Relaxed structures from a DFT study of the aqueous cleavage of the Ga-P bond of Ga(OH)2(H2O)-PH2 (a cluster model of GaP) by HF; 6 further explicit waters

They can include metastable forms and fragments. Learned potentials proposed many of the starting structures.

The reactants' complex (1 F, 1 Ga, 19 H, 9 O and 1 P atoms, singlet), relaxed in B3LYP-D4 in a continuum of water:
31
pbc="F F F"
O -0.942 -1.405 -0.462
Ga 0.797 -1.786 0.304
O 0.29 -2.041 2.07
O 1.693 -0.057 0.329
P 1.994 -3.252 -1.045
F -0.192 1.835 -2.566
O -0.971 0.055 3.111
O -1.218 2.522 -0.323
O 0.55 1.851 1.677
O -2.43 0.315 0.788
O -0.915 -0.597 -2.923
O 2.158 0.972 -2.009
H -0.941 -1.118 -1.437
H 0.996 -2.437 2.602
H 1.909 0.341 -0.58
H 1.254 0.682 0.876
H 1.286 -4.398 -0.589
H 3.05 -3.398 -0.103
H -1.224 -0.06 4.038
H -0.487 -0.774 2.832
H 2.782 1.712 -1.976
H -1.639 3.389 -0.417
H -0.83 2.293 -1.223
H -0.084 2.195 1.003
H -0.006 1.342 2.311
H -2.094 1.159 0.403
H -2.05 0.282 1.696
H -1.793 -0.626 -3.331
H -0.682 0.376 -2.838
H 1.271 1.371 -2.259
H -1.536 -0.745 0.04

The products' complex (1 F, 1 Ga, 19 H, 9 O and 1 P atoms, singlet), relaxed in B3LYP-D4 in a continuum of water:
31
pbc="F F F"
O 0.459 1.063 0.698
Ga -0.215 -0.519 1.34
O -1.065 -1.472 -0.092
O -1.433 -0.274 2.691
P 3.782 0.956 1.475
F 1.139 -1.671 1.803
O -3.576 1.008 1.593
O -2.216 1.465 -2.652
O -3.227 -0.286 -0.802
O 2.678 -2.271 -0.378
O 0.617 -1.554 -2.067
O 0.417 1.194 -1.967
H 1.391 1.178 0.97
H -2.928 0.389 -1.462
H -2.838 0.545 2.069
H -1.735 -1.115 3.067
H 4.51 0.232 0.495
H 4.817 1.884 1.756
H -3.443 0.222 0.019
H -4.381 0.774 2.079
H 0.464 1.205 -0.968
H -1.25 1.446 -2.433
H -2.488 2.385 -2.519
H -1.942 -1.03 -0.403
H 4.09 0.077 2.545
H 2.21 -2.057 0.458
H 3.446 -1.68 -0.393
H 0.671 -0.577 -2.185
H 1.429 -1.796 -1.557
H 1.07 1.839 -2.277
H -0.455 -1.559 -0.904

An intermediate (1 F, 1 Ga, 19 H, 9 O and 1 P atoms, singlet), relaxed in B3LYP-D4 in a continuum of water:
31
pbc="F F F"
O 0.36 2.434 0.634
Ga 0.445 -1.328 1.779
O -0.725 0.118 1.557
O 0.932 -1.754 -0.056
P -0.148 -3.245 2.958
F 2.053 -0.573 2.33
O 2.987 1.429 0.842
O 0.078 1.968 -1.991
O -1.185 -2.638 -1.302
O -2.54 1.251 -2.344
O -2.63 -0.612 -0.301
O 2.092 0.121 -1.426
H -0.057 1.609 0.996
H -1.216 0.296 2.374
H 1.368 -1.013 -0.604
H 2.765 0.709 1.478
H -0.797 -2.516 3.993
H -1.336 -3.426 2.197
H 3.858 1.765 1.098
H 0.159 -2.122 -0.596
H 2.542 0.629 -0.713
H 0.37 2.736 -2.505
H 0.154 2.239 -1.032
H -1.144 -2.561 -2.267
H -1.797 -1.908 -1
H -1.607 1.572 -2.257
H -3.09 2.035 -2.193
H -1.968 -0.306 0.367
H -2.638 0.087 -0.998
H 1.396 0.737 -1.756
H 1.321 2.269 0.738

An intermediate (1 F, 1 Ga, 19 H, 9 O and 1 P atoms, singlet), relaxed in B3LYP-D4 in a continuum of water:
31
pbc="F F F"
O -0.865 0.002 -2.343
Ga -1.358 0.613 -0.662
O -1.215 -1.23 0.122
O -3.042 0.957 0.014
P -1.424 3.178 -1.488
F 0.063 1.277 0.378
O -0.458 -1.384 2.646
O 0.649 -2.906 -0.829
O 1.979 -2.142 1.552
O 1.697 -0.925 -2.316
O 2.515 0.212 0.135
O -0.252 1.361 3.068
H -1 0.665 -3.036
H -1.004 -1.266 1.108
H -0.385 -0.442 2.925
H -3.408 0.165 0.435
H -1.634 4.133 -0.471
H -0.26 3.723 -2.07
H 2.283 -1.295 1.155
H 0.46 -1.65 2.394
H -1.099 1.774 3.297
H 1.106 -2.304 -1.478
H 0.418 -3.713 -1.313
H 1.569 -2.603 0.79
H -2.376 3.636 -2.425
H 2.111 -0.474 -1.549
H 0.794 -0.519 -2.383
H 3.218 0.861 0.287
H 1.668 0.697 0.264
H -0.176 1.46 2.094
H -0.573 -1.864 -0.304

An intermediate (1 F, 1 Ga, 19 H, 9 O and 1 P atoms, singlet), relaxed in B3LYP-D4 in a continuum of water:
31
pbc="F F F"
O -0.422 1.145 -0.547
Ga -1.634 -0.304 -0.086
O -1.279 -1.985 -0.818
O -3.193 0.266 0.722
P -2.754 0.243 -2.427
F 0.661 2.474 1.247
O -0.541 1.358 3.234
O 1.29 -2.153 -1.517
O 1.857 -1.41 1.12
O 1.756 0.517 -1.871
O 2.814 1.144 0.642
O -0.668 -0.76 1.639
H -0.019 1.695 0.226
H 0.305 -2.15 -1.343
H -0.03 1.871 2.544
H -3.134 0.189 1.686
H -3.865 -0.522 -2.839
H -3.259 1.538 -2.669
H 2.289 -0.532 1
H 0.063 1.254 3.984
H -0.64 -0.01 2.304
H 1.48 -2.935 -2.055
H 1.697 -0.468 -1.861
H 1.789 -1.776 0.21
H -1.94 0.097 -3.569
H 2.328 0.74 -1.103
H 0.364 0.889 -1.131
H 3.629 1.541 0.982
H 2.062 1.727 0.941
H 0.289 -1.025 1.475
H -1.296 -2.657 -0.119

A reactant or product on its own (1 F, 13 H and 6 O atoms, singlet), relaxed in B3LYP-D4 in a continuum of water:
20
pbc="F F F"
F -0.804 2.501 0.914
O 1.87 0.526 -1.394
O -0.557 1.665 -1.281
O -2.17 -0.45 -1.506
O -0.698 -2.411 -0.319
O 1.393 -1.031 0.803
O 0.384 0.747 2.575
H -0.083 1.406 2.009
H 2.597 1.142 -1.215
H 1.811 -0.048 -0.59
H -1.174 0.886 -1.399
H 0.365 1.288 -1.361
H -2.31 -0.72 -2.427
H -1.664 -1.197 -1.09
H -1.178 -2.868 0.387
H 0.061 -1.965 0.132
H 2.109 -1.536 1.217
H -0.695 2.114 -0.101
H 1.048 -0.416 1.505
H -0.305 0.367 3.141
